Relaxed structures from a DFT study of one Au atom on free-standing pristine monolayer 1T-TiS2

They can include metastable forms and reference structures, such as a clean host or a free molecule. Learned potentials proposed many of the starting structures, and made any amorphous part.

A slab (1 Au, 32 S and 16 Ti atoms), relaxed in r2SCAN+rVV10:
49
Lattice="13.645 0 0 -6.8225 11.8169 0 0 0 17" pbc="T T F"
S 4.263 2.459 6.591
S 7.682 2.458 6.591
S 2.541 5.426 6.635
S 5.971 5.417 6.59
S 9.406 5.428 6.632
S -0.85 11.297 6.632
S 0.805 2.439 6.711
S 11.142 2.438 6.711
S -0.85 5.414 6.666
S -2.553 8.367 6.664
S 0.855 8.369 6.666
S 4.259 8.423 6.711
S 7.684 8.423 6.708
S -4.305 11.291 6.708
S 2.607 11.289 6.711
S 5.971 11.324 6.898
Ti 2.615 1.517 7.983
Ti 5.965 1.468 8.03
Ti 9.317 1.514 7.981
Ti 4.252 4.436 8.038
Ti 7.681 4.441 8.03
Ti 5.964 7.314 7.981
Ti -2.569 4.449 8.068
Ti 0.858 4.453 8.068
Ti -4.256 7.37 8.066
Ti -0.856 7.388 8.07
Ti 2.544 7.37 8.068
Ti -2.543 10.342 8.066
Ti 0.831 10.34 8.068
Ti -0.855 1.529 8.224
Ti -5.93 10.315 8.214
Ti 4.217 10.316 8.224
S 4.294 0.514 9.44
S 7.634 0.515 9.44
S 5.966 3.449 9.415
S 2.587 3.468 9.444
S 9.341 3.471 9.44
S 4.26 6.365 9.443
S 7.671 6.363 9.44
S -0.859 3.5 9.543
S -2.567 6.404 9.487
S 0.85 6.403 9.488
S -4.227 9.334 9.537
S 2.509 9.333 9.543
S -0.859 9.361 9.487
S 1.06 0.617 9.624
S 10.867 0.619 9.622
S 5.968 9.113 9.623
Au 5.96 11.329 10.41

A slab (1 Au, 32 S and 16 Ti atoms), relaxed in r2SCAN+rVV10:
49
Lattice="13.645 0 0 -6.8225 11.8169 0 0 0 17" pbc="T T F"
S -0.854 5.412 6.437
S 2.566 5.411 6.44
S 0.853 8.376 6.437
S 0.853 2.441 6.475
S 4.283 2.458 6.47
S 7.674 2.461 6.489
S 11.072 2.457 6.469
S 5.984 5.402 6.469
S 9.372 5.405 6.469
S -2.573 8.376 6.473
S 4.28 8.376 6.471
S 7.68 8.373 6.485
S -4.265 11.319 6.487
S -0.846 11.339 6.467
S 2.556 11.34 6.466
S 5.977 11.321 6.479
Ti 0.851 4.454 7.842
Ti -0.85 7.387 7.838
Ti 2.549 7.384 7.839
Ti 7.659 10.336 7.784
Ti 2.592 1.516 7.867
Ti 5.981 1.487 7.913
Ti 9.362 1.489 7.907
Ti 12.756 1.521 7.869
Ti -2.559 4.436 7.862
Ti 4.254 4.429 7.873
Ti 7.671 4.42 7.912
Ti 5.95 7.328 7.869
Ti 9.394 7.333 7.875
Ti 0.842 10.336 7.863
Ti -2.516 10.362 7.869
Ti 4.204 10.359 7.865
S 4.254 0.495 9.298
S 7.669 0.485 9.303
S 11.08 0.493 9.29
S 0.843 0.622 9.325
S -0.859 3.474 9.272
S 2.553 3.473 9.276
S 5.955 3.455 9.306
S 9.385 3.454 9.302
S -2.543 6.39 9.276
S 0.847 6.404 9.258
S 4.238 6.396 9.275
S 7.666 6.404 9.299
S -4.153 9.291 9.327
S -0.835 9.346 9.274
S 2.535 9.347 9.271
S 5.862 9.301 9.316
Au -5.947 10.337 10.563

A slab (1 Au, 32 S and 16 Ti atoms), relaxed in r2SCAN+rVV10:
49
Lattice="13.645 0 0 -6.8225 11.8169 0 0 0 17" pbc="T T F"
S 4.315 2.485 6.044
S 11.038 2.49 6.035
S 7.682 8.315 6.045
S 0.866 2.458 6.068
S 7.68 2.466 6.088
S -0.858 5.417 6.072
S 2.574 5.422 6.074
S 5.981 5.408 6.091
S 9.377 5.411 6.088
S -2.556 8.356 6.071
S 0.857 8.367 6.067
S 4.269 8.353 6.074
S -4.263 11.322 6.073
S -0.841 11.33 6.07
S 2.554 11.326 6.072
S 5.978 11.315 6.07
Ti 2.661 1.542 7.409
Ti 12.692 1.531 7.367
Ti 7.677 10.215 7.413
Ti -2.561 10.343 7.448
Ti 5.995 1.471 7.497
Ti 9.35 1.474 7.5
Ti 0.851 4.443 7.451
Ti 7.672 4.434 7.519
Ti -2.564 4.458 7.499
Ti 4.278 4.454 7.505
Ti -4.251 7.361 7.499
Ti -0.847 7.4 7.476
Ti 2.551 7.385 7.484
Ti 5.949 7.366 7.503
Ti 0.852 10.324 7.476
Ti 4.254 10.338 7.452
S 0.852 0.494 8.758
S 4.257 0.497 8.875
S 7.675 0.486 8.908
S 11.1 0.505 8.864
S -0.859 3.43 8.864
S 2.557 3.438 8.875
S 5.965 3.446 8.911
S 9.383 3.444 8.905
S -2.553 6.404 8.909
S 0.849 6.394 8.886
S 4.254 6.407 8.915
S 7.675 6.404 8.911
S -4.273 9.359 8.876
S -0.859 9.357 8.883
S 2.56 9.362 8.886
S 5.975 9.358 8.876
Au 0.722 0.585 10.965

A slab (1 Au, 32 S and 16 Ti atoms), relaxed in r2SCAN+rVV10:
49
Lattice="13.645 0 0 -6.8225 11.8169 0 0 0 17" pbc="T T F"
S 7.663 8.257 6.608
S -0.848 5.388 6.724
S 2.539 5.412 6.697
S 5.992 5.357 6.682
S 9.39 5.362 6.702
S -2.556 8.373 6.719
S 0.833 8.405 6.699
S 4.267 8.394 6.734
S 4.221 2.43 6.794
S 7.684 2.404 6.773
S -0.884 11.333 6.771
S 2.574 11.333 6.787
S 11.16 2.398 6.88
S -4.324 11.376 6.892
S 0.821 2.39 6.957
S 6.016 11.407 6.986
Ti 7.702 10.038 7.95
Ti 4.254 4.41 8.109
Ti 11.109 4.364 8.143
Ti 0.833 4.512 8.137
Ti 5.914 7.235 8.079
Ti 9.46 7.246 8.104
Ti -0.862 7.425 8.101
Ti 2.534 7.395 8.083
Ti 6.002 1.457 8.207
Ti 9.384 1.5 8.225
Ti 7.678 4.394 8.161
Ti 0.826 10.34 8.163
Ti 4.197 10.345 8.182
Ti -2.594 10.353 8.195
Ti 2.61 1.595 8.333
Ti -0.781 1.494 8.544
S -2.569 6.433 9.549
S 0.849 6.449 9.535
S 4.241 6.401 9.511
S 7.67 6.357 9.504
S -4.296 9.278 9.517
S 4.268 0.465 9.642
S 7.641 0.475 9.615
S 5.963 3.461 9.557
S 9.373 3.455 9.593
S 2.619 3.63 9.606
S 5.882 9.149 9.59
S -0.868 9.33 9.566
S 2.515 9.329 9.564
S 11.004 0.458 9.699
S -0.895 3.65 9.668
S 0.978 1.254 10.2
Au 7.098 10.956 10.392

A slab (1 Au, 32 S and 16 Ti atoms), relaxed in r2SCAN+rVV10:
49
Lattice="13.645 0 0 -6.8225 11.8169 0 0 0 17" pbc="T T F"
S 0.965 2.502 6.607
S 4.313 2.498 6.681
S -0.853 5.409 6.712
S 2.611 5.442 6.703
S -2.578 8.34 6.694
S 0.871 8.377 6.718
S -4.277 11.309 6.731
S -0.826 11.311 6.691
S 7.73 2.443 6.795
S 6.025 5.439 6.77
S 9.404 5.384 6.766
S 7.658 8.363 6.78
S 11.072 2.37 6.899
S 4.282 8.459 6.881
S 2.644 11.324 6.948
S 5.885 11.315 6.968
Ti -0.595 1.64 7.943
Ti 2.732 1.517 8.088
Ti 6 1.47 8.105
Ti 0.923 4.566 8.098
Ti -0.865 7.38 8.087
Ti 2.614 7.43 8.136
Ti -2.586 10.306 8.084
Ti 0.778 10.304 8.127
Ti 11.091 4.42 8.19
Ti 4.299 4.456 8.164
Ti 7.669 4.451 8.211
Ti 5.976 7.37 8.226
Ti 9.394 7.353 8.156
Ti 7.689 10.286 8.176
Ti 9.284 1.477 8.321
Ti 4.196 10.375 8.528
S 4.272 0.484 9.517
S -0.762 3.461 9.502
S 2.596 3.468 9.503
S 0.824 6.382 9.539
S -0.891 9.328 9.528
S 7.483 0.446 9.601
S 1.058 0.513 9.581
S 5.967 3.445 9.56
S 9.402 3.471 9.639
S -2.537 6.403 9.562
S 4.253 6.39 9.592
S 7.703 6.396 9.618
S -4.216 9.341 9.559
S 2.413 9.219 9.657
S 6.037 9.315 9.691
S 10.354 0.231 10.186
Au 12.535 0.682 10.393

A slab (1 Au, 32 S and 16 Ti atoms), relaxed in r2SCAN+rVV10:
49
Lattice="13.645 0 0 -6.8225 11.8169 0 0 0 17" pbc="T T F"
Au 4.522 11.134 6.607
S 6.703 11.586 6.811
S 11.019 2.502 7.308
S 1 2.596 7.343
S 7.627 2.474 7.44
S -0.843 5.425 7.407
S 5.946 5.413 7.439
S 9.351 5.42 7.381
S 7.652 8.345 7.361
S -2.556 8.371 7.44
S 2.354 11.302 7.417
S -4.072 11.369 7.399
S 4.303 2.488 7.471
S 2.584 5.433 7.462
S 0.816 8.347 7.496
S 4.172 8.352 7.499
S -0.863 11.333 7.482
Ti -0.79 1.438 8.469
Ti -5.869 10.338 8.679
Ti 9.36 1.53 8.824
Ti -2.56 4.445 8.771
Ti 7.667 4.463 8.843
Ti -0.893 7.361 8.834
Ti 5.961 7.395 8.811
Ti 9.383 7.363 8.789
Ti 2.628 1.513 8.87
Ti 5.992 1.51 8.917
Ti 0.801 4.385 8.865
Ti 4.281 4.436 8.913
Ti 2.483 7.248 8.902
Ti -2.586 10.348 8.895
Ti 0.681 10.299 8.908
Ti 4.005 10.174 9.058
S 11.171 0.501 10.029
S 0.767 0.493 10.051
S -0.873 3.356 10.117
S 5.983 9.447 10.099
S 9.396 3.453 10.219
S -2.613 6.376 10.229
S 7.653 6.432 10.234
S -4.32 9.373 10.204
S 4.236 0.506 10.308
S 7.688 0.506 10.267
S 2.538 3.439 10.281
S 5.988 3.475 10.307
S 0.799 6.373 10.298
S 4.264 6.406 10.289
S -0.901 9.319 10.317
S 2.445 9.314 10.393

A slab (1 Au, 32 S and 16 Ti atoms), relaxed in r2SCAN+rVV10:
49
Lattice="13.645 0 0 -6.8225 11.8169 0 0 0 17" pbc="T T F"
Au 11.096 0.488 6.587
S 11.086 2.706 7.376
S 2.349 11.204 7.374
S 6.189 11.197 7.375
S 0.897 2.485 7.459
S 4.266 2.458 7.515
S 7.632 2.486 7.465
S 2.558 5.416 7.513
S 5.975 5.416 7.515
S 4.265 8.319 7.458
S -0.853 5.454 7.558
S 9.382 5.455 7.563
S 7.711 8.345 7.562
S -2.56 8.37 7.588
S 0.819 8.351 7.557
S -4.225 11.306 7.561
S -0.887 11.304 7.561
Ti -0.807 1.505 8.778
Ti 9.343 1.499 8.778
Ti 4.264 10.287 8.777
Ti 2.576 1.48 8.935
Ti 5.953 1.478 8.937
Ti 4.26 4.429 8.931
Ti 7.666 4.446 8.937
Ti 0.861 4.451 8.933
Ti 2.55 7.369 8.933
Ti 5.976 7.363 8.936
Ti -2.561 4.508 9.021
Ti -0.845 7.382 8.963
Ti 9.37 7.384 8.974
Ti -5.916 10.306 9.017
Ti 0.786 10.302 9.018
Ti -2.563 10.354 8.972
S 11.08 0.496 10.102
S 0.8 0.53 10.291
S 7.715 0.528 10.29
S -0.851 3.395 10.29
S 9.369 3.395 10.292
S 2.553 3.451 10.336
S 5.961 3.45 10.338
S 4.257 6.404 10.336
S 2.604 9.38 10.288
S 5.911 9.382 10.291
S 4.257 0.522 10.37
S -2.564 6.401 10.413
S 0.866 6.393 10.366
S 7.645 6.391 10.371
S -4.276 9.361 10.411
S -0.855 9.359 10.411

A slab (1 Au, 32 S and 16 Ti atoms), relaxed in r2SCAN+rVV10:
49
Lattice="13.645 0 0 -6.8225 11.8169 0 0 0 17" pbc="T T F"
Au 10.22 0.962 6.724
S 2.397 10.753 6.94
S 11.45 2.858 6.999
S 6.067 11.276 7.21
S 0.994 2.514 7.328
S 4.294 8.208 7.319
S 4.296 2.483 7.413
S 2.574 5.403 7.426
S 5.971 5.38 7.415
S 9.365 5.445 7.415
S -0.782 5.494 7.414
S 0.813 8.253 7.404
S 7.688 8.349 7.377
S -2.546 8.362 7.433
S -4.236 11.327 7.374
S -0.881 11.329 7.401
S 7.681 2.469 7.469
Ti 12.759 1.521 8.51
Ti 4.197 10.345 8.474
Ti 0.784 10.192 8.748
Ti 2.501 1.462 8.815
Ti 5.886 1.464 8.818
Ti 7.637 4.527 8.828
Ti -2.467 4.564 8.774
Ti -4.28 7.413 8.802
Ti 5.954 7.448 8.818
Ti -5.966 10.334 8.768
Ti -2.591 10.347 8.797
Ti 0.91 4.437 8.856
Ti 4.299 4.408 8.864
Ti 2.583 7.327 8.851
Ti -0.855 7.388 8.885
Ti 9.173 1.622 9.068
S 11.086 0.482 9.943
S 0.769 0.521 10.104
S -0.886 3.381 10.105
S 2.6 9.422 10.081
S 5.898 9.418 10.098
S 7.652 0.442 10.23
S 4.257 0.483 10.239
S 4.277 6.428 10.25
S 7.676 6.421 10.246
S -4.296 9.38 10.211
S -0.848 9.37 10.24
S 2.546 3.419 10.252
S 5.947 3.46 10.257
S 9.407 3.509 10.259
S -2.571 6.4 10.252
S 0.878 6.388 10.276

A slab (1 Au, 32 S and 16 Ti atoms), relaxed in r2SCAN+rVV10:
49
Lattice="13.645 0 0 -6.8225 11.8169 0 0 0 17" pbc="T T F"
Au -0.244 0.84 6.611
S 5.858 10.549 6.795
S 7.732 8.154 7.33
S -4.165 11.347 7.3
S 4.322 2.476 7.435
S 7.703 2.476 7.432
S 0.956 2.657 7.407
S 9.406 5.372 7.449
S 4.217 8.176 7.392
S 0.873 8.344 7.442
S -2.537 8.351 7.406
S -0.804 11.331 7.384
S 2.568 11.34 7.355
S 11.133 2.528 7.481
S -0.834 5.449 7.495
S 2.596 5.404 7.488
S 5.987 5.356 7.462
Ti 7.617 10.311 8.449
Ti 4.225 10.208 8.664
Ti 2.64 1.461 8.821
Ti 6.01 1.467 8.836
Ti 9.431 1.45 8.802
Ti -0.84 7.411 8.838
Ti -2.548 10.304 8.775
Ti 0.832 10.35 8.791
Ti 4.302 4.413 8.916
Ti 7.699 4.38 8.896
Ti -2.625 4.559 8.896
Ti 0.921 4.57 8.917
Ti 6.005 7.294 8.861
Ti -4.272 7.441 8.858
Ti 2.581 7.395 8.891
Ti -0.866 1.768 9.046
S 0.821 0.398 10.01
S 6.016 9.417 10.039
S 11.161 0.43 10.105
S -4.323 9.407 10.119
S 4.263 0.473 10.213
S 7.722 0.473 10.227
S -0.848 9.401 10.226
S 2.616 9.376 10.204
S 2.568 3.413 10.265
S 6.003 3.401 10.299
S 9.392 3.433 10.28
S -2.554 6.444 10.296
S 0.844 6.449 10.317
S 4.298 6.393 10.302
S 7.684 6.418 10.275
S -0.826 3.548 10.389

A slab (32 S and 16 Ti atoms), relaxed in r2SCAN+rVV10:
48
Lattice="13.645 0 0 -6.8225 11.8169 0 0 0 17" pbc="T T F"
S 0.847 2.453 7.093
S 4.265 2.473 7.093
S 7.669 2.453 7.093
S 11.086 2.473 7.093
S -0.851 5.423 7.094
S 2.549 5.412 7.094
S 5.972 5.422 7.095
S 9.372 5.412 7.094
S -2.564 8.361 7.093
S 0.853 8.381 7.093
S 4.258 8.361 7.093
S 7.676 8.38 7.092
S -4.261 11.332 7.093
S -0.862 11.321 7.094
S 2.56 11.332 7.094
S 5.96 11.321 7.093
Ti -0.837 1.499 8.5
Ti 2.532 1.46 8.5
Ti 5.985 1.497 8.5
Ti 9.356 1.46 8.5
Ti 4.251 4.397 8.501
Ti 11.073 4.399 8.501
Ti 0.861 4.47 8.499
Ti 7.683 4.469 8.501
Ti -4.249 7.407 8.501
Ti -0.879 7.369 8.502
Ti 2.574 7.406 8.501
Ti 5.943 7.369 8.5
Ti 0.84 10.306 8.5
Ti 7.661 10.306 8.495
Ti -2.551 10.377 8.501
Ti 4.273 10.377 8.501
S 0.851 0.506 9.906
S 4.256 0.485 9.907
S 7.674 0.505 9.908
S 11.079 0.486 9.907
S -0.864 3.443 9.907
S 5.958 3.443 9.907
S 2.559 3.454 9.907
S 9.381 3.454 9.907
S -2.56 6.413 9.908
S 0.845 6.393 9.908
S 4.262 6.414 9.908
S 7.668 6.394 9.908
S -4.276 9.352 9.905
S -0.852 9.363 9.907
S 2.547 9.352 9.907
S 5.971 9.363 9.905
